Relaxed structures: Pnma Co2Si(100) on Fm-3m CaTe(100)

4 cells of Co2Si(100) on 5 of CaTe(100), with [02-1] along [01-3]; the film is strained by +1.8% and −2.8% in the plane and +0.7% along its normal. The learned potential PET-MAD placed the film on the substrate, for up to three pairs of terminations. DFT then relaxed up to 6 Å on each side of the interface, with the rest of the substrate held and the rest of the film rigid, and the same atoms of each slab alone.

The interface (30 Ca, 80 Co, 40 Si and 30 Te atoms), relaxed in r2SCAN+rVV10:
180
Lattice="4.497 8.994 0 -8.994 4.497 0 0 0 43.2" pbc="T T F"
Te -8.991 4.496 7.127
Te -4.494 4.496 7.127
Te 0.003 4.496 7.127
Te -4.494 8.993 7.127
Te 0.003 8.993 7.127
Ca -2.244 2.248 7.291
Ca -6.741 6.745 7.291
Ca -2.244 6.745 7.291
Ca 2.253 6.745 7.291
Ca -2.244 11.242 7.291
Ca -8.987 4.5 10.332
Ca -4.49 4.5 10.332
Ca 0.007 4.5 10.332
Ca -4.49 8.997 10.332
Ca 0.007 8.997 10.332
Te -2.246 2.25 10.384
Te -6.743 6.747 10.384
Te -2.246 6.747 10.384
Te 2.251 6.747 10.384
Te -2.246 11.244 10.384
Te 0 0 13.537
Ca -2.248 2.248 13.537
Te -4.497 4.497 13.537
Te 0 4.497 13.537
Ca -6.745 6.745 13.537
Ca -2.248 6.745 13.537
Ca 2.248 6.745 13.537
Te -4.497 8.994 13.537
Te 0 8.994 13.537
Ca -2.248 11.242 13.537
Ca 0 0 16.717
Te -2.248 2.248 16.717
Ca -4.497 4.497 16.717
Ca 0 4.497 16.717
Te -6.745 6.745 16.717
Te -2.248 6.745 16.717
Te 2.248 6.745 16.717
Ca -4.497 8.994 16.717
Ca 0 8.994 16.717
Te -2.248 11.242 16.717
Te 0.008 0.029 19.835
Ca -2.249 6.764 19.835
Ca 2.207 6.764 19.835
Ca -2.242 11.235 19.843
Ca -2.258 2.245 19.896
Te -4.489 4.497 19.863
Te -0.017 4.465 19.916
Ca -6.733 6.763 19.907
Te -4.515 9.011 19.926
Te -0.008 9.026 19.895
Te -2.374 6.641 22.946
Te 2.2 6.913 22.887
Ca -4.454 13.317 22.913
Ca -4.493 4.485 23.009
Te -2.073 11.247 22.985
Ca 0.192 4.713 23.108
Ca -0.157 8.821 23.171
Ca -4.575 9.134 23.185
Te -6.816 6.727 23.297
Te -2.159 2.323 23.42
Co -1.998 4.663 24.742
Co 0.043 1.801 24.829
Co -2.566 8.048 25.034
Co -3.606 11.499 24.992
Co -0.093 11.027 25.059
Co 1.247 7.388 25.232
Co -5.766 5.471 25.34
Co -6.782 8.475 25.303
Si -0.948 6.623 25.808
Si -7.87 4.586 25.939
Co -2.204 2.639 25.971
Co 3.447 8.417 25.967
Co -4.376 9.43 26.038
Si 1.503 9.532 26.047
Si -2.14 10.146 25.969
Si -0.051 3.563 26.075
Si -4.03 4.002 26.127
Co -3.291 6.081 26.115
Si 2.891 6.228 26.232
Si -5.037 7.374 26.373
Co -0.532 8.751 26.488
Co -6.149 3.289 26.611
Co 0.752 5.494 26.725
Co -7.271 6.666 26.752
Co -0.508 1.418 27.241
Co -1.633 4.75 27.222
Co -2.782 8.113 27.317
Co -3.943 11.505 27.278
Co -4.093 2.052 27.534
Co 1.57 7.729 27.6
Co -5.212 5.423 27.655
Co -6.297 8.811 27.656
Co -0.761 6.886 28.214
Co 0.347 3.566 28.344
Co -7.541 4.665 28.279
Co -1.894 10.287 28.251
Si -1.899 2.8 28.37
Si -2.991 6.164 28.423
Si 3.714 8.442 28.368
Si -4.12 9.551 28.416
Si -0.151 8.986 28.76
Si -5.793 3.366 28.856
Si 0.958 5.64 28.948
Co -3.6 4.091 29.024
Co 3.152 6.366 29.026
Si -6.928 6.733 28.957
Co -4.713 7.467 29.041
Co 2.017 9.74 29.034
Co -0.163 1.499 29.634
Co -1.282 4.886 29.63
Co -2.355 8.256 29.648
Co -3.509 11.623 29.644
Co 1.118 7.581 30.047
Co -0.002 10.906 30.019
Co -5.61 5.287 30.065
Co -6.726 8.685 30.066
Co -2.156 2.715 30.678
Co -3.281 6.087 30.678
Co 3.465 8.336 30.678
Co -4.405 9.46 30.678
Si 0.062 3.446 30.809
Si -7.807 4.571 30.809
Si -1.062 6.819 30.809
Si -2.186 10.192 30.809
Si -3.876 4.012 31.295
Si 2.869 6.261 31.295
Si -5 7.385 31.295
Si 1.745 9.634 31.295
Co -6.094 3.269 31.443
Co 0.652 5.518 31.443
Co -7.218 6.642 31.443
Co -0.472 8.89 31.443
Co -0.522 1.381 32.046
Co -1.646 4.753 32.046
Co -2.77 8.126 32.046
Co -3.895 11.499 32.046
Co -4.086 2.068 32.448
Co -5.21 5.441 32.448
Co 1.535 7.689 32.448
Co -6.335 8.814 32.448
Co 0.369 3.55 33.093
Co -7.501 4.675 33.093
Co -0.756 6.923 33.093
Co -1.88 10.296 33.093
Si -1.851 2.811 33.156
Si -2.975 6.184 33.156
Si 3.771 8.432 33.156
Si -4.099 9.556 33.156
Si -5.818 3.362 33.745
Si 0.928 5.611 33.745
Si -6.942 6.735 33.745
Si -0.197 8.983 33.745
Co -3.571 4.112 33.771
Co 3.174 6.36 33.771
Co -4.696 7.485 33.771
Co 2.05 9.733 33.771
Co -0.177 1.495 34.482
Co -1.301 4.867 34.482
Co -2.425 8.24 34.482
Co -3.55 11.613 34.482
Co -5.517 5.337 34.868
Co 1.228 7.585 34.868
Co -6.641 8.71 34.868
Co 0.104 10.958 34.868
Co -2.16 2.71 35.386
Co -3.284 6.082 35.386
Co 3.461 8.331 35.386
Co -4.408 9.455 35.386
Si 0.102 3.461 35.502
Si -7.768 4.585 35.502
Si -1.022 6.834 35.502
Si -2.146 10.207 35.502
Si -3.937 3.992 36.004
Si 2.808 6.24 36.004
Si -5.062 7.364 36.004
Si 1.684 9.613 36.004
Co -6.067 3.279 36.111
Co 0.678 5.528 36.111
Co -7.191 6.652 36.111
Co -0.446 8.9 36.111

The strained slab of Pnma Co2Si(100) alone (80 Co and 40 Si atoms), relaxed in r2SCAN+rVV10:
120
Lattice="4.497 8.994 0 -8.994 4.497 0 0 0 25.6" pbc="T T F"
Co -0.484 1.402 7.258
Co -1.604 4.777 7.257
Co -2.733 8.149 7.258
Co -3.847 11.524 7.253
Co -5.682 5.295 7.527
Co 1.063 7.542 7.526
Co -6.805 8.663 7.527
Co -0.059 10.91 7.527
Si 0.04 3.45 8.101
Si -7.83 4.575 8.101
Si -1.084 6.825 8.102
Si -2.208 10.197 8.103
Si -3.994 3.98 8.266
Si 2.748 6.228 8.276
Si -5.118 7.354 8.275
Si 1.629 9.601 8.274
Co -2.181 2.711 8.369
Co -3.305 6.084 8.368
Co 3.441 8.33 8.369
Co -4.431 9.458 8.368
Co -6.155 3.26 8.854
Co 0.585 5.506 8.853
Co -7.285 6.631 8.853
Co -0.538 8.88 8.854
Co -0.539 1.384 9.531
Co -1.665 4.757 9.53
Co -2.788 8.13 9.531
Co -3.909 11.503 9.528
Co -4.096 2.073 9.844
Co -5.22 5.445 9.844
Co 1.524 7.693 9.844
Co -6.346 8.818 9.844
Co 0.327 3.547 10.487
Co -7.541 4.671 10.487
Co -0.797 6.92 10.487
Co -1.92 10.293 10.487
Si -1.897 2.805 10.672
Si -3.022 6.178 10.672
Si 3.725 8.426 10.672
Si -4.146 9.552 10.671
Si -5.801 3.377 11.092
Si 0.944 5.626 11.092
Si -6.926 6.75 11.091
Si -0.18 8.999 11.091
Co -3.618 4.106 11.279
Co 3.127 6.354 11.278
Co -4.743 7.479 11.277
Co 2.003 9.727 11.277
Co -0.147 1.513 11.883
Co -1.272 4.886 11.883
Co -2.396 8.259 11.883
Co -3.521 11.632 11.882
Co -5.642 5.305 12.286
Co 1.104 7.553 12.286
Co -6.766 8.677 12.286
Co -0.02 10.925 12.286
Co -2.179 2.716 12.922
Co -3.303 6.089 12.922
Co 3.443 8.337 12.922
Co -4.427 9.462 12.922
Si 0.04 3.448 13.053
Si -7.829 4.572 13.053
Si -1.084 6.821 13.053
Si -2.208 10.193 13.053
Si -3.898 4.014 13.539
Si 2.847 6.262 13.539
Si -5.022 7.387 13.539
Si 1.723 9.635 13.539
Co -6.116 3.271 13.687
Co 0.63 5.519 13.687
Co -7.24 6.643 13.687
Co -0.494 8.892 13.687
Co -0.544 1.382 14.29
Co -1.668 4.755 14.29
Co -2.793 8.128 14.29
Co -3.917 11.501 14.29
Co -4.108 2.07 14.692
Co -5.232 5.442 14.692
Co 1.513 7.691 14.692
Co -6.357 8.815 14.692
Co 0.347 3.552 15.337
Co -7.523 4.676 15.337
Co -0.778 6.925 15.337
Co -1.902 10.297 15.337
Si -1.873 2.812 15.399
Si -2.997 6.185 15.399
Si 3.749 8.434 15.399
Si -4.121 9.558 15.399
Si -5.84 3.364 15.989
Co -3.593 4.114 16.015
Si 0.906 5.612 15.989
Co 3.152 6.362 16.015
Si -6.964 6.736 15.989
Co -4.718 7.486 16.015
Si -0.219 8.985 15.989
Co 2.028 9.735 16.015
Co -0.199 1.496 16.726
Co -1.323 4.869 16.726
Co -2.447 8.242 16.726
Co -3.572 11.614 16.726
Co -5.539 5.338 17.112
Co 1.206 7.587 17.112
Co -6.663 8.711 17.112
Co 0.082 10.96 17.112
Co -2.182 2.711 17.629
Co -3.306 6.084 17.629
Co 3.439 8.332 17.629
Co -4.431 9.457 17.629
Si 0.08 3.463 17.746
Si -7.79 4.587 17.746
Si -1.044 6.835 17.746
Si -2.169 10.208 17.746
Si -3.959 3.993 18.247
Si 2.786 6.242 18.247
Si -5.084 7.366 18.247
Si 1.662 9.614 18.247
Co -6.089 3.281 18.355
Co 0.656 5.529 18.355
Co -7.214 6.653 18.355
Co -0.468 8.902 18.355

The interface (30 Ca, 80 Co, 40 Si and 30 Te atoms), relaxed in r2SCAN+rVV10:
180
Lattice="4.497 8.994 0 -8.994 4.497 0 0 0 43.2" pbc="T T F"
Te -8.991 4.496 6.952
Te -4.494 4.496 6.952
Te 0.003 4.496 6.952
Te -4.494 8.993 6.952
Te 0.003 8.993 6.952
Ca -2.244 2.248 7.117
Ca -6.741 6.745 7.117
Ca -2.244 6.745 7.117
Ca 2.253 6.745 7.117
Ca -2.244 11.242 7.117
Te -2.246 2.25 10.209
Ca -8.987 4.5 10.158
Ca -4.49 4.5 10.158
Ca 0.007 4.5 10.158
Te -6.743 6.747 10.209
Te -2.246 6.747 10.209
Te 2.251 6.747 10.209
Ca -4.49 8.997 10.158
Ca 0.007 8.997 10.158
Te -2.246 11.244 10.209
Te 0 0 13.363
Ca -2.248 2.248 13.363
Te -4.497 4.497 13.363
Te 0 4.497 13.363
Ca -6.745 6.745 13.363
Ca -2.248 6.745 13.363
Ca 2.248 6.745 13.363
Te -4.497 8.994 13.363
Te 0 8.994 13.363
Ca -2.248 11.242 13.363
Ca 0 0 16.543
Te -2.248 2.248 16.543
Ca -4.497 4.497 16.543
Ca 0 4.497 16.543
Te -6.745 6.745 16.543
Te -2.248 6.745 16.543
Te 2.248 6.745 16.543
Ca -4.497 8.994 16.543
Ca 0 8.994 16.543
Te -2.248 11.242 16.543
Te -0.01 4.501 19.611
Ca -2.223 2.224 19.681
Ca -6.765 6.712 19.704
Ca 2.229 6.738 19.678
Ca -2.253 6.759 19.742
Te -4.536 8.951 19.743
Te 0.005 9.002 19.742
Ca -2.268 11.199 19.703
Te -4.492 13.444 19.718
Te -4.5 4.474 19.771
Ca 0.079 4.508 22.665
Te -2.056 2.29 22.814
Te -6.922 6.645 22.926
Te 2.13 6.69 22.865
Ca 4.395 8.808 22.934
Te -2.329 10.983 22.877
Ca -4.588 4.434 22.973
Te -2.228 6.782 22.99
Ca -4.717 8.973 22.958
Ca 0.155 9.028 23.005
Co -0.105 2.207 24.728
Co -2.273 8.704 24.848
Co -1.27 5.378 24.962
Co -3.171 12.034 25.006
Co 1.313 6.213 25.357
Co -6.577 7.329 25.373
Si -2.11 1.303 25.616
Si -5.44 11.405 25.624
Co -5.451 3.885 25.704
Si -3.295 4.618 25.702
Si -4.4 7.994 25.698
Co 0.226 9.521 25.745
Si 0.648 4.149 25.841
Si -7.228 5.224 25.858
Si -0.48 7.444 25.86
Si -1.55 10.765 26.088
Co 4.143 8.995 26.226
Co -3.755 10.073 26.338
Co -1.481 3.386 26.388
Co -2.627 6.755 26.384
Co -3.718 2.602 26.847
Co -4.897 5.986 26.817
Co 1.927 8.216 26.809
Co -6.033 9.369 26.786
Co 0.559 2.187 27.176
Co -0.544 5.568 27.228
Co -1.739 8.862 27.276
Co -2.86 12.286 27.31
Co -1.761 1.386 27.907
Co -2.891 4.779 27.95
Si 1.607 6.277 27.948
Si -6.291 7.401 27.92
Co -4.058 8.124 27.95
Co -5.148 11.503 27.917
Si -5.121 4.02 28.01
Si 0.52 9.627 28.032
Si -0.035 0.098 28.484
Si -1.175 3.461 28.577
Co 1.023 4.208 28.628
Co -6.843 5.334 28.628
Si -2.307 6.842 28.585
Co -0.094 7.57 28.648
Si -3.426 10.208 28.551
Co -1.22 10.933 28.63
Co -3.397 2.719 29.24
Co -4.545 6.089 29.242
Co 2.229 8.339 29.231
Co -5.667 9.472 29.231
Co 0.147 2.017 29.664
Co -0.977 5.404 29.682
Co -2.113 8.782 29.693
Co -3.247 12.154 29.698
Co -5.409 3.924 30.282
Co 1.34 6.178 30.267
Co -6.531 7.306 30.254
Co 0.216 9.548 30.291
Si -2.074 1.29 30.422
Si -3.198 4.662 30.422
Si -4.322 8.035 30.422
Si -5.446 11.408 30.422
Si 0.736 4.101 30.919
Si -7.133 5.225 30.919
Si -0.388 7.474 30.919
Si -1.512 10.847 30.919
Co -1.482 3.367 31.052
Co -2.606 6.739 31.052
Co 4.14 8.988 31.052
Co -3.73 10.112 31.052
Co -3.782 2.597 31.646
Co -4.906 5.97 31.646
Co 1.84 8.219 31.646
Co -6.03 9.343 31.646
Co 0.519 2.156 32.072
Co -0.606 5.529 32.072
Co -1.73 8.902 32.072
Co -2.854 12.275 32.072
Co -1.773 1.391 32.71
Co -2.898 4.764 32.71
Co -4.022 8.137 32.71
Co -5.146 11.509 32.71
Si -5.119 4.024 32.758
Si 1.626 6.273 32.758
Si -6.243 7.397 32.758
Si 0.502 9.646 32.758
Si -0.048 0.092 33.34
Si -1.172 3.465 33.34
Si -2.297 6.838 33.34
Si -3.421 10.21 33.34
Co 1.045 4.206 33.398
Co -6.825 5.33 33.398
Co -0.079 7.578 33.398
Co -1.203 10.951 33.398
Co -3.396 2.724 34.037
Co -4.521 6.097 34.037
Co 2.225 8.346 34.037
Co -5.645 9.47 34.037
Co 0.219 2.056 34.514
Co -0.905 5.429 34.514
Co -2.029 8.802 34.514
Co -3.154 12.174 34.514
Co -5.413 3.929 35.002
Co 1.333 6.177 35.002
Co -6.537 7.301 35.002
Co 0.208 9.55 35.002
Si -2.113 1.28 35.34
Si -3.237 4.652 35.34
Si -4.362 8.025 35.34
Si -5.486 11.398 35.34
Co -1.467 3.369 35.707
Si 0.715 4.098 35.711
Si -7.154 5.222 35.711
Co -2.591 6.741 35.707
Si -0.409 7.47 35.711
Co 4.154 8.99 35.707
Co -3.716 10.114 35.707
Si -1.533 10.843 35.711
Co -3.839 2.578 36.274
Co -4.963 5.95 36.274
Co 1.782 8.199 36.274
Co -6.088 9.323 36.274

The strained slab of Pnma Co2Si(100) alone (80 Co and 40 Si atoms), relaxed in r2SCAN+rVV10:
120
Lattice="4.497 8.994 0 -8.994 4.497 0 0 0 25.6" pbc="T T F"
Co 0.046 1.982 7.166
Co -1.078 5.353 7.166
Co -2.202 8.728 7.166
Co -3.326 12.099 7.166
Si -2.111 1.263 7.727
Si -3.235 4.635 7.726
Si -4.359 8.008 7.726
Si -5.483 11.381 7.726
Co -5.43 3.904 7.752
Co 1.316 6.153 7.752
Co -6.554 7.276 7.752
Co 0.192 9.524 7.752
Si 0.674 4.064 8.077
Si -7.197 5.188 8.075
Si -0.452 7.437 8.075
Si -1.575 10.81 8.076
Co -1.479 3.347 8.485
Co -2.603 6.72 8.484
Co 4.143 8.968 8.484
Co -3.727 10.092 8.485
Co -3.712 2.603 8.929
Co -4.836 5.975 8.929
Co 1.91 8.224 8.929
Co -5.96 9.348 8.929
Co 0.525 2.141 9.417
Co -0.599 5.514 9.417
Co -1.724 8.886 9.417
Co -2.848 12.259 9.417
Co -1.779 1.373 10.047
Co -2.904 4.746 10.047
Co -4.028 8.118 10.047
Co -5.152 11.491 10.047
Si -5.126 4.005 10.099
Si 1.62 6.253 10.099
Si -6.25 7.378 10.099
Si 0.496 9.626 10.099
Si -0.066 0.071 10.708
Si -1.19 3.444 10.708
Si -2.314 6.816 10.708
Si -3.439 10.189 10.708
Co 1.021 4.18 10.761
Co -6.848 5.304 10.761
Co -0.103 7.553 10.761
Co -1.227 10.926 10.761
Co -3.412 2.702 11.359
Co -4.536 6.074 11.359
Co 2.209 8.323 11.359
Co -5.66 9.447 11.359
Co 0.131 2.011 11.828
Co -0.993 5.384 11.828
Co -2.117 8.757 11.828
Co -3.241 12.129 11.828
Co -5.414 3.909 12.397
Co 1.331 6.157 12.397
Co -6.539 7.281 12.397
Co 0.207 9.53 12.397
Si -2.083 1.27 12.556
Si -3.207 4.643 12.556
Si -4.332 8.015 12.556
Si -5.456 11.388 12.556
Si 0.727 4.081 13.053
Si -7.143 5.205 13.053
Si -0.397 7.454 13.053
Si -1.522 10.827 13.053
Co -1.491 3.347 13.186
Co -2.615 6.719 13.186
Co 4.13 8.968 13.186
Co -3.74 10.092 13.186
Co -3.791 2.578 13.78
Co -4.916 5.95 13.78
Co 1.83 8.199 13.78
Co -6.04 9.323 13.78
Co 0.509 2.137 14.206
Co -0.615 5.51 14.206
Co -1.74 8.882 14.206
Co -2.864 12.255 14.206
Co -1.783 1.371 14.844
Co -2.907 4.744 14.844
Co -4.031 8.117 14.844
Co -5.156 11.49 14.844
Si -5.129 4.005 14.892
Si 1.617 6.253 14.892
Si -6.253 7.377 14.892
Si 0.493 9.626 14.892
Si -0.058 0.072 15.474
Si -1.182 3.445 15.474
Co 1.036 4.186 15.532
Co -6.834 5.31 15.532
Si -2.306 6.818 15.474
Co -0.089 7.558 15.532
Si -3.431 10.191 15.474
Co -1.213 10.931 15.532
Co -3.406 2.705 16.171
Co -4.53 6.077 16.171
Co 2.215 8.326 16.171
Co -5.654 9.45 16.171
Co 0.209 2.036 16.648
Co -0.915 5.409 16.648
Co -2.039 8.782 16.648
Co -3.163 12.155 16.648
Co -5.423 3.909 17.136
Co 1.323 6.157 17.136
Co -6.547 7.282 17.136
Co 0.199 9.53 17.136
Si -2.123 1.26 17.474
Si -3.247 4.633 17.474
Si -4.371 8.005 17.474
Si -5.495 11.378 17.474
Co -1.477 3.349 17.841
Si 0.706 4.078 17.845
Si -7.164 5.202 17.845
Co -2.601 6.722 17.841
Si -0.418 7.451 17.845
Co 4.144 8.97 17.841
Co -3.725 10.094 17.841
Si -1.543 10.823 17.845
Co -3.849 2.558 18.408
Co -4.973 5.93 18.408
Co 1.772 8.179 18.408
Co -6.097 9.303 18.408

The interface (30 Ca, 80 Co, 40 Si and 30 Te atoms), relaxed in r2SCAN+rVV10:
180
Lattice="4.497 8.994 0 -8.994 4.497 0 0 0 43.2" pbc="T T F"
Te -8.991 4.496 6.889
Te -4.494 4.496 6.889
Te 0.003 4.496 6.889
Te -4.494 8.993 6.889
Te 0.003 8.993 6.889
Ca -2.244 2.248 7.053
Ca -6.741 6.745 7.053
Ca -2.244 6.745 7.053
Ca 2.253 6.745 7.053
Ca -2.244 11.242 7.053
Te -2.246 2.25 10.146
Ca -8.987 4.5 10.094
Ca -4.49 4.5 10.094
Ca 0.007 4.5 10.094
Te -6.743 6.747 10.146
Te -2.246 6.747 10.146
Te 2.251 6.747 10.146
Ca -4.49 8.997 10.094
Ca 0.007 8.997 10.094
Te -2.246 11.244 10.146
Te 0 0 13.299
Ca -2.248 2.248 13.299
Te -4.497 4.497 13.299
Te 0 4.497 13.299
Ca -6.745 6.745 13.299
Ca -2.248 6.745 13.299
Ca 2.248 6.745 13.299
Te -4.497 8.994 13.299
Te 0 8.994 13.299
Ca -2.248 11.242 13.299
Ca 0 0 16.479
Te -2.248 2.248 16.479
Ca -4.497 4.497 16.479
Ca 0 4.497 16.479
Te -6.745 6.745 16.479
Te -2.248 6.745 16.479
Te 2.248 6.745 16.479
Ca -4.497 8.994 16.479
Ca 0 8.994 16.479
Te -2.248 11.242 16.479
Ca -2.225 2.228 19.644
Te -4.468 4.503 19.586
Te -0.029 4.508 19.637
Ca -6.764 6.744 19.555
Ca 2.245 6.719 19.625
Ca -2.228 11.272 19.638
Ca -2.252 6.75 19.668
Te -4.466 9.008 19.665
Te 0.004 8.985 19.688
Te 4.473 8.967 19.706
Te -6.833 6.845 22.562
Ca -4.619 4.704 22.679
Te 2.125 6.641 22.816
Te -2.17 11.373 22.794
Te -2.194 2.288 22.875
Ca -0.125 4.498 22.852
Ca -0.026 9.037 22.893
Ca -4.508 9.082 22.872
Te -2.339 6.753 23.001
Ca -8.936 4.531 23.088
Co -5.631 3.246 25.081
Co -6.677 6.689 25.056
Co 1.271 5.673 25.157
Si -3.514 3.931 25.332
Si 2.204 9.652 25.331
Si -4.567 7.379 25.404
Si -5.538 10.883 25.384
Co 0.096 8.945 25.522
Co -2.765 6.047 25.666
Si -0.527 6.871 25.728
Si -1.703 10.21 25.724
Co -1.619 2.778 25.82
Si 0.718 3.555 25.772
Si -7.21 4.627 25.776
Co 4.021 8.454 25.999
Co -3.908 9.463 25.965
Co -3.883 2.018 26.519
Co -5.025 5.348 26.453
Co 1.825 7.647 26.548
Co -6.112 8.78 26.496
Co 0.433 1.583 26.823
Co -0.663 4.953 26.81
Co -1.907 8.284 26.864
Co -3.011 11.652 26.853
Co -3.009 4.183 27.521
Si -5.287 3.403 27.59
Si 1.495 5.685 27.63
Si -6.395 6.793 27.584
Co -4.156 7.5 27.594
Co 2.621 9.827 27.575
Co -5.256 10.912 27.636
Si 0.427 9.058 27.749
Si -2.372 6.241 28.011
Si -1.265 2.901 28.077
Si -3.54 9.591 28.195
Si -4.68 12.998 28.234
Co 0.92 3.618 28.262
Co -6.965 4.725 28.253
Co -0.208 6.984 28.265
Co -1.338 10.329 28.256
Co -3.509 2.159 28.898
Co -4.639 5.477 28.877
Co 2.108 7.763 28.921
Co -5.766 8.861 28.902
Co 0.021 1.464 29.293
Co -1.12 4.813 29.279
Co -2.232 8.143 29.298
Co -3.338 11.547 29.304
Co -5.527 3.328 29.904
Co 1.223 5.579 29.921
Co -6.649 6.701 29.9
Co 0.091 8.952 29.963
Si -3.313 4.078 30.061
Si -4.446 7.426 30.066
Si 2.302 9.703 30.062
Si -5.571 10.807 30.077
Si 0.618 3.503 30.549
Si -7.252 4.627 30.549
Si -0.506 6.876 30.549
Si -1.63 10.249 30.549
Co -1.6 2.768 30.683
Co -2.724 6.141 30.683
Co 4.022 8.39 30.683
Co -3.848 9.514 30.683
Co -3.914 1.995 31.306
Co -5.038 5.368 31.306
Co 1.707 7.616 31.306
Co -6.162 8.74 31.306
Co 0.429 1.569 31.692
Co -0.695 4.941 31.692
Co -1.819 8.314 31.692
Co -2.943 11.687 31.692
Co -3.026 4.162 32.328
Co -4.15 7.535 32.328
Co 2.595 9.783 32.328
Co -5.274 10.908 32.328
Si -5.223 3.432 32.473
Si 1.522 5.68 32.473
Si -6.348 6.804 32.473
Si 0.398 9.053 32.473
Si -1.302 2.863 32.925
Si -2.426 6.236 32.925
Si -3.55 9.609 32.925
Si -4.675 12.982 32.925
Co 0.921 3.606 33.097
Co -6.949 4.731 33.097
Co -0.203 6.979 33.097
Co -1.328 10.352 33.097
Co -3.507 2.128 33.736
Co -4.631 5.501 33.736
Co 2.114 7.75 33.736
Co -5.755 8.874 33.736
Co 0.046 1.44 34.059
Co -1.078 4.813 34.059
Co -2.202 8.186 34.059
Co -3.327 11.559 34.059
Co -5.56 3.322 34.723
Co 1.186 5.571 34.723
Co -6.684 6.695 34.723
Co 0.061 8.944 34.723
Si -3.413 4.037 35.24
Si -4.537 7.41 35.24
Si 2.208 9.658 35.24
Si -5.662 10.783 35.24
Co -1.597 2.769 35.253
Co -2.721 6.142 35.253
Co 4.024 8.39 35.253
Co -3.845 9.515 35.253
Si 0.637 3.514 35.468
Si -7.233 4.638 35.468
Si -0.487 6.887 35.468
Si -1.612 10.26 35.468
Co -3.95 1.986 36.037
Co -5.075 5.359 36.037
Co 1.671 7.607 36.037
Co -6.199 8.732 36.037
Co 0.136 1.473 36.342
Co -0.988 4.846 36.342
Co -2.112 8.219 36.342
Co -3.236 11.591 36.342

The strained slab of Pnma Co2Si(100) alone (80 Co and 40 Si atoms), relaxed in r2SCAN+rVV10:
120
Lattice="4.497 8.994 0 -8.994 4.497 0 0 0 25.6" pbc="T T F"
Co -5.514 3.337 7.254
Si -3.394 4.043 7.339
Co 1.232 5.585 7.254
Co -6.638 6.71 7.254
Si -4.518 7.416 7.339
Co 0.108 8.958 7.254
Si 2.227 9.665 7.339
Si -5.643 10.789 7.339
Si 0.657 3.52 7.826
Si -7.213 4.644 7.826
Si -0.467 6.893 7.826
Si -1.591 10.266 7.826
Co -1.596 2.769 7.972
Co -2.72 6.142 7.972
Co 4.026 8.39 7.972
Co -3.844 9.514 7.972
Co -3.831 2.024 8.48
Co -4.955 5.397 8.48
Co 1.791 7.646 8.48
Co -6.079 8.77 8.48
Co 0.386 1.556 8.864
Co -0.738 4.929 8.864
Co -1.863 8.301 8.864
Co -2.987 11.674 8.864
Si -5.267 3.419 9.601
Co -3.023 4.167 9.577
Si 1.478 5.667 9.601
Si -6.392 6.792 9.601
Co -4.147 7.54 9.577
Si 0.354 9.04 9.601
Co 2.598 9.788 9.577
Co -5.272 10.913 9.577
Si -1.297 2.869 10.192
Si -2.421 6.241 10.192
Si -3.546 9.614 10.192
Si -4.67 12.987 10.192
Co 0.913 3.605 10.274
Co -6.957 4.729 10.275
Co -0.211 6.978 10.275
Co -1.335 10.351 10.274
Co -3.516 2.129 10.892
Co -4.64 5.502 10.892
Co 2.106 7.751 10.892
Co -5.764 8.875 10.892
Co 0.025 1.436 11.311
Co -1.099 4.809 11.311
Co -2.224 8.181 11.311
Co -3.348 11.554 11.311
Co -5.523 3.333 11.911
Co 1.223 5.581 11.911
Co -6.647 6.705 11.911
Co 0.099 8.954 11.911
Si -3.324 4.068 12.072
Si -4.448 7.441 12.072
Si 2.298 9.689 12.072
Si -5.572 10.813 12.072
Si 0.62 3.505 12.556
Si -7.25 4.629 12.556
Si -0.505 6.878 12.556
Si -1.629 10.251 12.556
Co -1.598 2.771 12.689
Co -2.722 6.143 12.689
Co 4.023 8.392 12.689
Co -3.847 9.516 12.689
Co -3.913 1.997 13.313
Co -5.037 5.37 13.313
Co 1.709 7.618 13.313
Co -6.161 8.742 13.313
Co 0.431 1.57 13.699
Co -0.694 4.943 13.699
Co -1.818 8.316 13.699
Co -2.942 11.689 13.699
Co -3.025 4.164 14.335
Co -4.149 7.537 14.335
Co 2.597 9.785 14.335
Co -5.273 10.909 14.335
Si -5.222 3.434 14.48
Si 1.524 5.682 14.48
Si -6.346 6.806 14.48
Si 0.399 9.055 14.48
Si -1.3 2.865 14.932
Si -2.425 6.238 14.932
Si -3.549 9.611 14.932
Si -4.673 12.984 14.932
Co 0.922 3.608 15.104
Co -6.947 4.733 15.104
Co -0.202 6.981 15.104
Co -1.326 10.354 15.104
Co -3.506 2.13 15.743
Co -4.63 5.503 15.743
Co 2.116 7.752 15.743
Co -5.754 8.876 15.743
Co 0.047 1.442 16.066
Co -1.077 4.815 16.066
Co -2.201 8.188 16.066
Co -3.325 11.561 16.066
Co -5.558 3.324 16.73
Co 1.187 5.573 16.73
Co -6.683 6.697 16.73
Co 0.063 8.946 16.73
Si -3.412 4.039 17.247
Si -4.536 7.412 17.247
Si 2.209 9.66 17.247
Si -5.66 10.785 17.247
Co -1.595 2.771 17.259
Co -2.72 6.144 17.259
Co 4.026 8.393 17.259
Co -3.844 9.517 17.259
Si 0.638 3.516 17.474
Si -7.232 4.64 17.474
Si -0.486 6.889 17.474
Si -1.61 10.262 17.474
Co -3.949 1.988 18.044
Co -5.073 5.361 18.044
Co 1.672 7.609 18.044
Co -6.197 8.733 18.044
Co 0.138 1.475 18.349
Co -0.987 4.848 18.349
Co -2.111 8.221 18.349
Co -3.235 11.594 18.349
